Relaxed structures from a DFT study of Ga on Si's site next to interstitial C in Si (Fd-3m)

They can include metastable forms and reference structures, such as a clean host or a free molecule. Learned potentials proposed many of the starting structures, and made any amorphous part.

A periodic cell (CGaSi255, net moment 1 μB), relaxed in HSE06:
257
Lattice="-10.8781 10.8781 10.8781 10.8781 -10.8781 10.8781 10.8781 10.8781 -10.8781" pbc="T T T"
Si 10.867 8.162 -8.156
Si 8.169 10.89 -8.161
Si 9.479 6.826 -6.801
Si 12.231 9.516 -6.794
Si 6.796 14.952 -6.794
Si 6.963 9.683 -6.554
Si 10.85 5.455 -5.447
Si 13.592 8.158 -5.434
Si 5.437 16.312 -5.434
Si 5.429 5.368 -5.326
Si 8.23 8.169 -5.326
Si 5.449 10.95 -5.327
Si 9.511 4.086 -4.077
Si 12.227 6.799 -4.077
Si 4.079 14.948 -4.077
Si 4.068 4.023 -4.001
Si 6.798 6.799 -4.041
Si 4.079 9.519 -4.041
Si 9.575 9.529 -4.001
Si 6.809 12.295 -4.001
Si 5.443 2.682 -2.669
Si 10.876 2.722 -2.722
Si 2.71 5.43 -2.686
Si 8.162 5.435 -2.696
Si 13.593 5.435 -2.722
Si 5.439 8.159 -2.688
Si 10.915 8.155 -2.669
Si 2.715 10.882 -2.696
Si 8.167 10.887 -2.686
Si 5.434 13.636 -2.669
Si 9.527 1.358 -1.355
Si 12.24 4.07 -1.355
Si 17.673 4.075 -1.365
Si 14.956 6.796 -1.362
Si 4.076 17.676 -1.362
Si 4.075 1.333 -1.33
Si 1.35 4.071 -1.339
Si 6.804 4.071 -1.339
Si 4.075 6.796 -1.338
Si 9.527 6.793 -1.339
Si 1.35 9.524 -1.339
Si 6.802 9.522 -1.338
Si 4.073 12.247 -1.339
Si 5.442 -0.019 0.017
Si 2.716 2.71 0.013
Si 8.169 2.709 0.01
Si 13.606 2.704 -0.001
Si 19.034 2.712 -0.004
Si -0.011 5.436 0.013
Si 5.441 5.433 0.013
Si 10.888 5.428 0.01
Si 16.314 5.433 -0.003
Si 2.713 8.162 0.013
Si 8.164 8.156 0.013
Si -0.011 10.89 0.01
Si 5.436 10.884 0.013
Si 2.708 13.608 0.01
Si 2.713 19.034 -0.003
Si 6.805 1.35 1.365
Si 12.325 1.272 1.37
Si 1.352 1.352 1.364
Si 17.669 1.353 1.353
Si 9.555 4.042 1.368
Si 4.078 4.073 1.366
Si 14.961 4.068 1.358
Si 1.352 6.799 1.366
Si 6.809 6.789 1.368
Si 12.248 6.793 1.365
Si 4.068 9.529 1.368
Si 9.525 9.519 1.366
Si 6.799 12.245 1.366
Si 1.322 12.275 1.368
Si 4.072 14.968 1.365
Si 1.348 17.681 1.358
Si 5.438 -2.719 2.725
Si 10.888 -2.722 2.722
Si 13.748 -0.15 2.687
Si 2.713 -0.01 2.718
Si 8.168 -0.008 2.721
Si 0.002 2.722 2.723
Si 5.442 2.711 2.719
Si 10.935 2.662 2.712
Si 16.32 2.71 2.722
Si 2.719 5.439 2.719
Si 8.181 5.417 2.716
Si 13.606 5.429 2.721
Si -0.01 8.162 2.719
Si 5.438 8.159 2.717
Si 10.887 8.156 2.719
Si 2.696 10.901 2.716
Si 8.158 10.878 2.719
Si 5.435 13.607 2.719
Si -0.058 13.656 2.712
Si 2.709 16.326 2.721
Ga 16.317 -2.72 3.474
Si 4.074 -4.073 4.078
Si 9.524 -4.076 4.085
Si 6.803 -1.366 4.078
Si 12.276 -1.387 4.077
Si 4.078 1.348 4.071
Si 9.54 1.343 4.076
Si 14.984 1.321 4.077
Si -1.354 1.366 4.082
Si 1.36 4.08 4.074
Si 6.808 4.069 4.072
Si 12.255 4.057 4.076
Si -1.373 6.798 4.071
Si 4.079 6.8 4.073
Si 9.528 6.789 4.072
Si 1.349 9.528 4.072
Si 6.798 9.518 4.073
Si 4.069 12.249 4.072
Si -1.378 12.26 4.076
Si 1.337 14.975 4.076
Si 14.792 -4.245 4.324
Si 5.439 -5.427 5.43
Si 10.877 -5.438 5.449
Si 8.163 -2.718 5.444
Si 0 -0.001 5.449
Si 5.438 -0.012 5.43
Si 10.905 -0.015 5.431
Si -2.721 2.72 5.449
Si 2.717 2.708 5.424
Si 8.172 2.707 5.427
Si 13.613 2.693 5.431
Si -0.012 5.437 5.424
Si 5.443 5.434 5.424
Si 10.89 5.426 5.427
Si -2.732 8.158 5.43
Si 2.713 8.164 5.424
Si 8.164 8.154 5.424
Si -5.439 10.883 5.444
Si -0.013 10.892 5.427
Si 5.434 10.884 5.424
Si -2.736 13.625 5.431
Si 2.705 13.611 5.427
Si 13.526 -2.729 5.551
Si 9.515 -6.799 6.8
Si 6.799 -4.077 6.8
Si 4.078 -1.361 6.8
Si 9.528 -1.36 6.801
Si 6.804 1.344 6.777
Si 1.362 1.361 6.8
Si 12.244 1.353 6.802
Si -1.36 4.082 6.8
Si 4.079 4.065 6.769
Si 9.525 4.072 6.785
Si -4.082 6.798 6.8
Si 1.345 6.799 6.769
Si 6.801 6.796 6.78
Si 12.254 6.793 6.777
Si -6.798 9.519 6.8
Si -1.377 9.524 6.777
Si 4.076 9.522 6.78
Si 9.532 9.518 6.769
Si -4.08 12.248 6.801
Si 1.352 12.246 6.785
Si 6.798 12.252 6.769
Si 4.073 14.974 6.777
Si 12.181 -4.09 6.877
Si 5.436 2.697 8.121
Si 2.702 5.422 8.105
Si 8.163 5.434 8.135
Si -0.023 8.156 8.121
Si 5.439 8.159 8.131
Si 10.9 8.161 8.121
Si 2.714 10.883 8.135
Si 8.175 10.895 8.105
Si 5.441 13.62 8.121
Si 10.878 -8.158 8.16
Si 8.155 -5.439 8.162
Si 5.438 -2.719 8.16
Si 10.84 -2.715 8.209
Si 2.722 0 8.162
Si 8.162 0.004 8.156
Si -0.001 2.719 8.16
Si 10.879 2.718 8.156
Si -2.72 5.442 8.162
Si 13.593 5.435 8.156
Si -5.44 8.159 8.16
Si -8.159 10.876 8.162
Si -2.716 10.883 8.156
Si 4.055 6.775 9.447
Si 6.822 9.542 9.447
Si 9.491 -4.082 9.548
Si 1.386 -1.356 9.549
Si 6.799 -1.357 9.516
Si -1.352 1.369 9.539
Si 4.082 1.364 9.514
Si 9.515 1.37 9.523
Si 6.802 4.044 9.464
Si -4.077 4.107 9.548
Si 1.363 4.083 9.508
Si 12.228 4.082 9.523
Si -1.356 6.802 9.514
Si 9.553 6.795 9.464
Si -4.077 9.52 9.516
Si 1.324 9.522 9.464
Si 12.233 9.515 9.513
Si 9.514 12.234 9.508
Si 4.075 12.273 9.464
Si 5.406 5.385 10.774
Si 2.664 8.126 10.774
Si 8.213 8.191 10.774
Si 5.471 10.933 10.774
Si 2.738 -2.723 10.895
Si 8.139 -2.716 10.895
Si 0.009 0.004 10.891
Si 5.442 0.006 10.875
Si -2.717 2.73 10.891
Si 2.721 2.727 10.874
Si 8.149 2.736 10.877
Si 0.007 5.442 10.874
Si 10.861 5.449 10.877
Si -5.443 5.458 10.895
Si -2.714 8.162 10.875
Si 0.016 10.869 10.877
Si 10.87 10.876 10.874
Si 6.681 6.916 11.98
Si 4.196 9.402 11.98
Si 9.51 -6.806 12.242
Si 6.785 -4.083 12.243
Si 4.092 -1.356 12.243
Si 9.508 -1.353 12.243
Si 1.367 1.368 12.242
Si 6.794 1.371 12.236
Si -1.353 4.088 12.242
Si 4.086 4.086 12.231
Si 9.43 4.168 12.248
Si -4.076 6.812 12.243
Si 1.366 6.806 12.231
Si -6.803 9.505 12.243
Si -1.349 9.515 12.237
Si 9.511 9.511 12.231
C 5.438 8.159 12.45
Si 8.147 -5.445 13.596
Si 5.438 -2.719 13.603
Si 2.729 0.006 13.596
Si 8.149 0.011 13.599
Si -0.003 2.717 13.601
Si 5.436 2.73 13.6
Si -2.714 5.45 13.596
Si 2.707 5.428 13.595
Si 8.007 5.59 13.566
Si 1.371 -1.358 14.949
Si -4.079 4.092 14.949
Si 4.085 -4.084 14.956
Si 6.792 -1.354 14.956
Si -1.361 1.359 14.953
Si 4.081 1.366 14.963
Si 1.353 4.073 14.96
Si 6.771 4.118 14.955
Si 2.731 -2.719 16.308
Si 0.011 0.002 16.302
Si -2.718 2.731 16.302
Si 2.72 2.719 16.327
Si 1.358 1.357 17.678

A periodic cell (CGaSi255, charge -1), relaxed in HSE06:
257
Lattice="-10.8781 10.8781 10.8781 10.8781 -10.8781 10.8781 10.8781 10.8781 -10.8781" pbc="T T T"
Si 9.518 6.797 -6.798
Si 12.224 9.515 -6.827
Si 9.482 12.243 -6.838
Si 13.584 8.145 -5.478
Si 10.828 10.876 -5.503
Si 10.883 5.444 -5.433
Si 5.44 5.479 -5.381
Si 8.153 8.162 -5.442
Si 8.152 13.6 -5.445
Si 5.439 16.3 -5.401
Si 9.53 4.092 -4.057
Si 12.244 6.805 -4.078
Si 9.515 9.52 -4.093
Si 6.795 12.237 -4.083
Si 4.072 14.941 -4.057
Si 4.078 4.099 -4.045
Si 6.808 6.828 -4.044
Si 5.445 2.727 -2.705
Si 10.898 2.74 -2.697
Si 2.712 5.455 -2.701
Si 8.179 5.459 -2.697
Si 13.623 5.451 -2.726
Si 5.439 8.179 -2.702
Si 10.889 8.184 -2.726
Si 8.16 10.881 -2.727
Si 5.435 13.584 -2.709
Si 4.078 1.364 -1.354
Si 9.53 1.372 -1.354
Si 14.966 1.368 -1.353
Si 20.39 1.355 -1.355
Si 6.811 4.092 -1.354
Si 4.076 6.813 -1.35
Si 6.806 9.528 -1.353
Si 4.072 12.226 -1.356
Si 6.793 14.952 -1.355
Si 4.068 17.668 -1.356
Si 12.258 4.113 -1.35
Si 9.552 6.82 -1.35
Si 5.445 0.006 0.001
Si 10.888 0.005 0
Si 16.312 -0.001 0.001
Si 2.713 2.727 -0.002
Si 13.608 2.736 0.002
Si 19.035 2.716 -0.002
Si 8.192 2.753 0.005
Si 5.443 5.45 0
Si 10.972 5.533 0.029
Si 2.71 8.171 0
Si 8.174 8.169 0.002
Si 5.438 10.873 0.001
Si 2.706 13.584 -0.002
Si 8.155 13.597 -0.002
Si 5.432 16.311 -0.002
Si 2.704 19.021 0.002
Si 6.817 1.378 1.349
Si 9.572 4.133 1.348
Si 1.351 1.362 1.351
Si 12.247 1.37 1.356
Si 17.661 1.366 1.353
Si 4.077 4.089 1.352
Si 14.962 4.103 1.359
Si 1.344 6.816 1.354
Si 6.808 6.808 1.356
Si 12.379 6.941 1.357
Si 4.075 9.521 1.361
Si 9.542 9.523 1.359
Si 1.344 12.232 1.364
Si 6.805 12.222 1.353
Si 4.072 14.943 1.351
Si 1.332 17.65 1.351
Si 2.713 0 2.703
Si 8.166 0.004 2.705
Si 13.602 0.003 2.714
Si 19.011 -0.003 2.697
Si -0.011 2.725 2.705
Si 5.442 2.727 2.705
Si 10.889 2.735 2.713
Si 16.309 2.731 2.719
Si 2.712 5.457 2.7
Si 8.173 5.45 2.713
Si 13.602 5.466 2.724
Si -0.023 8.169 2.716
Si 5.442 8.163 2.714
Si 10.904 8.163 2.724
Si 2.71 10.874 2.721
Si 8.17 10.87 2.719
Si -0.007 13.591 2.735
Si 5.436 13.572 2.697
Si -2.726 16.311 2.735
Si 2.711 16.305 2.706
Si -0.013 19.029 2.706
Si -2.645 10.889 2.835
Si 1.351 4.099 4.05
Si 6.803 14.922 4.04
Si 6.803 -1.363 4.053
Si 12.245 -1.362 4.067
Si 17.668 -1.363 4.075
Si 4.076 1.364 4.053
Si 9.525 1.366 4.061
Si 14.952 1.365 4.08
Si 6.804 4.087 4.061
Si 12.246 4.09 4.076
Si -1.369 6.806 4.087
Si 4.076 6.807 4.067
Si 9.529 6.807 4.076
Si 14.957 6.772 4.132
Si -4.044 9.505 4.135
Si 1.349 9.52 4.085
Si 6.804 9.514 4.08
Si 12.211 9.519 4.132
Si 4.076 12.23 4.075
Si 1.358 14.957 4.08
Si 4.076 17.664 4.051
Si -1.301 12.246 4.162
Si -4.072 15.016 4.162
Si 8.179 -2.728 5.391
Si 13.595 -2.722 5.436
Si 5.43 -0.009 5.404
Si 10.885 0 5.418
Si 16.312 0.001 5.435
Si 2.71 2.741 5.391
Si 8.159 2.721 5.418
Si 13.589 2.721 5.445
Si -0.003 5.442 5.433
Si 5.439 5.446 5.418
Si 10.875 5.436 5.441
Si 8.16 8.15 5.445
Si 2.716 8.157 5.436
Si 5.44 10.873 5.435
Si 2.722 13.592 5.436
Si 8.16 13.591 5.433
Si 5.436 16.267 5.375
Si -2.702 8.153 5.488
Si 13.594 8.156 5.464
Si -5.438 10.879 5.456
Si 0.04 10.879 5.497
Si 10.861 10.879 5.477
Si -2.707 13.611 5.473
Si 6.832 -4.15 6.679
Si 4.063 -1.376 6.744
Si 1.288 1.393 6.679
Si 12.232 -4.077 6.8
Si 9.527 -1.366 6.764
Si 14.954 -1.359 6.797
Si 6.791 1.352 6.756
Si 12.223 1.358 6.801
Si -1.364 4.082 6.795
Si 4.073 4.088 6.764
Si 9.51 4.071 6.796
Si -4.077 6.791 6.825
Si 1.361 6.793 6.8
Si 6.797 6.784 6.801
Si 12.23 6.791 6.811
Si -6.798 9.519 6.814
Si -1.34 9.517 6.833
Si 4.079 9.515 6.797
Si 9.502 9.511 6.821
Si -4.077 12.241 6.813
Si 1.389 12.248 6.834
Si 6.797 12.234 6.796
Si 4.08 14.955 6.785
Si 5.446 -2.843 7.983
Si 2.596 0.007 7.983
Si 8.156 -5.441 8.142
Si 8.153 -0.01 8.103
Si -0.002 2.718 8.142
Si 5.429 2.715 8.103
Si 10.87 -8.156 8.171
Si 10.867 -2.717 8.154
Si 13.589 -0.002 8.154
Si 10.842 2.697 8.169
Si -2.718 5.431 8.171
Si 2.722 5.428 8.154
Si 8.136 5.403 8.169
Si 13.58 5.424 8.171
Si 5.437 8.15 8.154
Si 10.863 8.141 8.171
Si -5.444 8.155 8.172
Si 0.015 8.151 8.177
Si -8.162 10.874 8.172
Si -2.713 10.885 8.173
Si 2.74 10.878 8.176
Si 8.145 10.875 8.169
Si 5.441 13.599 8.151
Si 6.808 -1.515 9.303
Si 3.924 1.369 9.303
Si 6.809 -6.807 9.511
Si 12.225 -6.787 9.526
Si 4.137 -4.076 9.471
Si 9.492 -4.062 9.518
Si 12.225 -1.355 9.515
Si 1.363 -1.302 9.471
Si 9.466 1.335 9.532
Si -1.368 1.37 9.511
Si 6.774 4.027 9.532
Si 1.377 4.053 9.518
Si 12.211 4.059 9.523
Si -1.348 6.786 9.526
Si 4.084 6.786 9.515
Si 9.497 6.772 9.523
Si -4.076 9.517 9.524
Si 1.374 9.516 9.528
Si 6.787 9.512 9.522
Si 12.229 9.507 9.522
Si 5.157 -0.282 10.348
Ga 2.959 -2.48 10.824
Si 5.451 -5.441 10.852
Si 10.859 -5.424 10.874
Si 8.117 -2.697 10.876
Si -0.003 0.012 10.852
Si 10.859 -0.004 10.879
Si 8.052 2.613 10.935
Si 2.742 2.678 10.876
Si 0.015 5.42 10.875
Si 5.435 5.42 10.879
Si 10.833 5.394 10.891
Si 2.731 8.149 10.878
Si 8.145 8.145 10.876
Si -2.713 8.153 10.876
Si 10.871 10.871 10.876
C 5.549 0.109 12.004
Si 9.506 -6.79 12.234
Si 6.782 -4.077 12.236
Si 9.486 -1.338 12.245
Si 1.362 1.343 12.236
Si 4.1 4.048 12.245
Si 9.457 4.018 12.247
Si -1.351 4.067 12.234
Si -4.078 6.791 12.229
Si 1.377 6.783 12.232
Si 6.793 6.784 12.242
Si -6.803 9.515 12.228
Si -1.35 9.517 12.23
Si 4.081 9.514 12.239
Si 9.504 9.511 12.229
Si 4.335 -1.104 12.542
Si 6.76 1.321 12.494
Si 8.149 -5.428 13.598
Si 0.011 2.711 13.598
Si -2.714 5.428 13.583
Si 2.73 5.416 13.594
Si 5.434 8.15 13.599
Si -5.44 8.152 13.581
Si 0.018 8.152 13.578
Si 5.474 -2.77 13.69
Si 2.669 0.036 13.69
Si 5.45 2.794 13.713
Si -1.34 6.791 14.928
Si 6.791 -6.792 14.962
Si -1.353 1.352 14.962
Si 4.065 1.396 15.014
Si 1.366 4.071 14.965
Si 4.08 6.789 14.963
Si 0.002 5.437 16.311
Si 2.714 2.738 16.366
Si 1.352 1.363 17.703
Si -1.357 4.076 17.673

A periodic cell (CGaSi255, net moment 1 μB), relaxed in DD-r2SCAN (8.5% exact exchange):
257
Lattice="-10.8755 10.8755 10.8755 10.8755 -10.8755 10.8755 10.8755 10.8755 -10.8755" pbc="T T T"
Si 10.864 8.16 -8.155
Si 8.165 10.885 -8.159
Si 9.477 6.824 -6.8
Si 12.228 9.514 -6.793
Si 6.794 14.948 -6.793
Si 6.955 9.674 -6.557
Si 10.848 5.454 -5.446
Si 13.589 8.156 -5.433
Si 5.436 16.308 -5.433
Si 5.428 5.369 -5.327
Si 8.225 8.166 -5.327
Si 5.447 10.945 -5.327
Si 9.509 4.085 -4.076
Si 12.225 6.798 -4.076
Si 4.078 14.944 -4.076
Si 4.067 4.023 -4.002
Si 6.798 6.797 -4.039
Si 4.077 9.517 -4.039
Si 9.571 9.527 -4.002
Si 6.807 12.29 -4.002
Si 5.441 2.682 -2.67
Si 10.873 2.721 -2.722
Si 2.709 5.429 -2.686
Si 8.161 5.433 -2.695
Si 13.59 5.434 -2.722
Si 5.437 8.157 -2.688
Si 10.912 8.153 -2.67
Si 2.713 10.881 -2.695
Si 8.165 10.885 -2.686
Si 5.433 13.631 -2.67
Si 9.525 1.357 -1.356
Si 12.237 4.069 -1.356
Si 17.669 4.074 -1.365
Si 14.952 6.794 -1.362
Si 4.075 17.672 -1.362
Si 4.074 1.333 -1.331
Si 1.35 4.07 -1.339
Si 6.802 4.069 -1.339
Si 4.074 6.794 -1.338
Si 9.525 6.792 -1.339
Si 1.349 9.522 -1.339
Si 6.8 9.52 -1.338
Si 4.072 12.245 -1.339
Si 2.715 2.709 0.012
Si 8.167 2.708 0.01
Si 13.603 2.703 -0.002
Si 19.029 2.711 -0.005
Si -0.011 5.434 0.012
Si 5.44 5.432 0.012
Si 10.886 5.427 0.01
Si 16.31 5.432 -0.004
Si 2.712 8.159 0.012
Si 8.162 8.154 0.012
Si -0.011 10.887 0.01
Si 5.435 10.882 0.012
Si 2.707 13.605 0.01
Si 2.712 19.029 -0.004
Si 6.803 1.349 1.364
Si 12.321 1.273 1.368
Si 1.351 1.351 1.363
Si 17.664 1.352 1.352
Si 9.552 4.042 1.367
Si 4.077 4.072 1.365
Si 14.957 4.067 1.358
Si 1.352 6.797 1.365
Si 6.807 6.787 1.367
Si 12.245 6.791 1.364
Si 4.067 9.527 1.367
Si 9.522 9.517 1.365
Si 6.797 12.242 1.365
Si 1.322 12.272 1.367
Si 4.071 14.965 1.364
Si 1.348 17.677 1.358
Si 5.437 -2.719 2.723
Si 10.885 -2.721 2.721
Si 13.742 -0.148 2.687
Si 2.712 -0.01 2.717
Si 8.166 -0.008 2.72
Si 0.001 2.72 2.721
Si 5.44 2.71 2.718
Si 10.932 2.662 2.711
Si 16.316 2.709 2.721
Si 2.718 5.438 2.718
Si 8.178 5.416 2.715
Si 13.602 5.428 2.72
Si -0.01 8.16 2.718
Si 5.437 8.157 2.716
Si 10.884 8.154 2.718
Si 2.696 10.898 2.715
Si 8.156 10.876 2.718
Si 5.434 13.604 2.718
Si -0.057 13.651 2.711
Si 2.708 16.322 2.72
Ga 16.313 -2.719 3.47
Si 4.073 -4.072 4.077
Si 9.522 -4.075 4.083
Si 6.802 -1.365 4.077
Si 12.273 -1.386 4.076
Si 4.076 1.347 4.069
Si 9.537 1.342 4.075
Si 14.98 1.321 4.076
Si -1.355 1.365 4.081
Si 1.359 4.079 4.073
Si 6.806 4.068 4.071
Si 12.252 4.057 4.075
Si -1.372 6.796 4.069
Si 4.078 6.798 4.072
Si 9.526 6.788 4.071
Si 1.348 9.526 4.071
Si 6.796 9.516 4.072
Si 4.068 12.246 4.071
Si -1.377 12.257 4.075
Si 1.337 14.971 4.075
Si 14.795 -4.236 4.318
Si 5.438 -5.426 5.428
Si 10.875 -5.436 5.447
Si 8.161 -2.718 5.442
Si 0 -0.001 5.447
Si 5.437 -0.012 5.428
Si 10.902 -0.015 5.43
Si -2.721 2.72 5.447
Si 2.716 2.707 5.422
Si 8.169 2.707 5.425
Si 13.609 2.692 5.43
Si -0.012 5.436 5.422
Si 5.442 5.432 5.422
Si 10.887 5.425 5.425
Si -2.731 8.156 5.428
Si 2.712 8.162 5.422
Si 8.162 8.152 5.422
Si -5.437 10.881 5.442
Si -0.013 10.889 5.425
Si 5.432 10.882 5.422
Si -2.735 13.621 5.43
Si 2.705 13.607 5.425
Si 13.525 -2.728 5.548
Si 9.513 -6.798 6.798
Si 6.797 -4.076 6.798
Si 4.077 -1.361 6.798
Si 9.525 -1.359 6.799
Si 6.802 1.344 6.775
Si 1.361 1.36 6.798
Si 12.241 1.353 6.8
Si -1.359 4.081 6.798
Si 4.078 4.064 6.767
Si 9.523 4.071 6.783
Si -4.081 6.797 6.798
Si 1.345 6.798 6.767
Si 6.8 6.794 6.778
Si 12.25 6.792 6.775
Si -6.796 9.517 6.798
Si -1.376 9.522 6.775
Si 4.075 9.519 6.778
Si 9.53 9.516 6.767
Si -4.079 12.245 6.799
Si 1.351 12.243 6.783
Si 6.796 12.249 6.767
Si 4.072 14.97 6.775
Si 12.179 -4.089 6.874
Si 5.435 2.697 8.119
Si 2.701 5.421 8.102
Si 8.161 5.433 8.132
Si -0.023 8.155 8.119
Si 5.437 8.157 8.128
Si 10.897 8.159 8.119
Si 2.713 10.881 8.132
Si 8.173 10.893 8.102
Si 5.439 13.617 8.119
Si 10.875 -8.156 8.158
Si 8.153 -5.438 8.16
Si 5.437 -2.719 8.157
Si 10.838 -2.715 8.206
Si 2.721 0 8.16
Si 8.16 0.004 8.154
Si -0.001 2.719 8.158
Si 10.877 2.717 8.153
Si -2.719 5.441 8.16
Si 13.59 5.434 8.154
Si -5.438 8.157 8.157
Si -8.158 10.873 8.16
Si -2.716 10.88 8.154
Si 4.054 6.773 9.443
Si 6.821 9.541 9.443
Si 9.489 -4.081 9.545
Si 1.385 -1.356 9.545
Si 6.797 -1.356 9.514
Si -1.351 1.369 9.536
Si 4.081 1.364 9.511
Si 9.513 1.369 9.52
Si 6.8 4.044 9.462
Si -4.076 4.105 9.545
Si 1.362 4.082 9.505
Si 12.225 4.081 9.52
Si -1.356 6.801 9.511
Si 9.55 6.794 9.462
Si -4.076 9.517 9.514
Si 1.325 9.52 9.462
Si 12.23 9.513 9.511
Si 9.512 12.232 9.505
Si 4.074 12.269 9.462
Si 5.405 5.385 10.771
Si 2.665 8.125 10.771
Si 8.209 8.189 10.771
Si 5.469 10.929 10.771
Si 2.737 -2.722 10.891
Si 8.138 -2.716 10.891
Si 0.01 0.004 10.888
Si 5.44 0.006 10.872
Si -2.716 2.729 10.888
Si 2.721 2.727 10.871
Si 8.147 2.735 10.873
Si 0.007 5.441 10.871
Si 10.859 5.447 10.874
Si -5.441 5.456 10.891
Si -2.713 8.16 10.872
Si -5.435 10.858 10.891
Si 0.015 10.866 10.873
Si 10.867 10.873 10.871
Si 6.679 6.915 11.979
Si 4.195 9.399 11.979
Si 9.507 -6.805 12.238
Si 6.784 -4.082 12.239
Si 4.09 -1.355 12.239
Si 9.505 -1.353 12.239
Si 1.367 1.368 12.238
Si 6.793 1.371 12.233
Si -1.352 4.087 12.238
Si 4.085 4.086 12.228
Si 9.429 4.165 12.244
Si -4.075 6.81 12.239
Si 1.367 6.805 12.228
Si -6.802 9.504 12.239
Si -1.349 9.512 12.233
Si 9.508 9.509 12.228
C 5.437 8.157 12.449
Si 8.145 -5.444 13.592
Si 5.437 -2.719 13.599
Si 2.729 0.006 13.592
Si 8.147 0.01 13.595
Si -0.002 2.718 13.597
Si 5.434 2.73 13.596
Si -2.714 5.449 13.592
Si 2.709 5.429 13.592
Si 8.007 5.587 13.562
Si 1.371 -1.358 14.945
Si -1.36 1.36 14.948
Si -4.078 4.091 14.945
Si 4.084 -4.083 14.952
Si 6.791 -1.354 14.952
Si 4.08 1.366 14.958
Si 1.354 4.073 14.956
Si 6.77 4.117 14.952
Si 2.73 -2.718 16.303
Si 0.011 0.003 16.298
Si -2.717 2.731 16.298
Si 2.72 2.719 16.323
Si 1.358 1.357 17.674
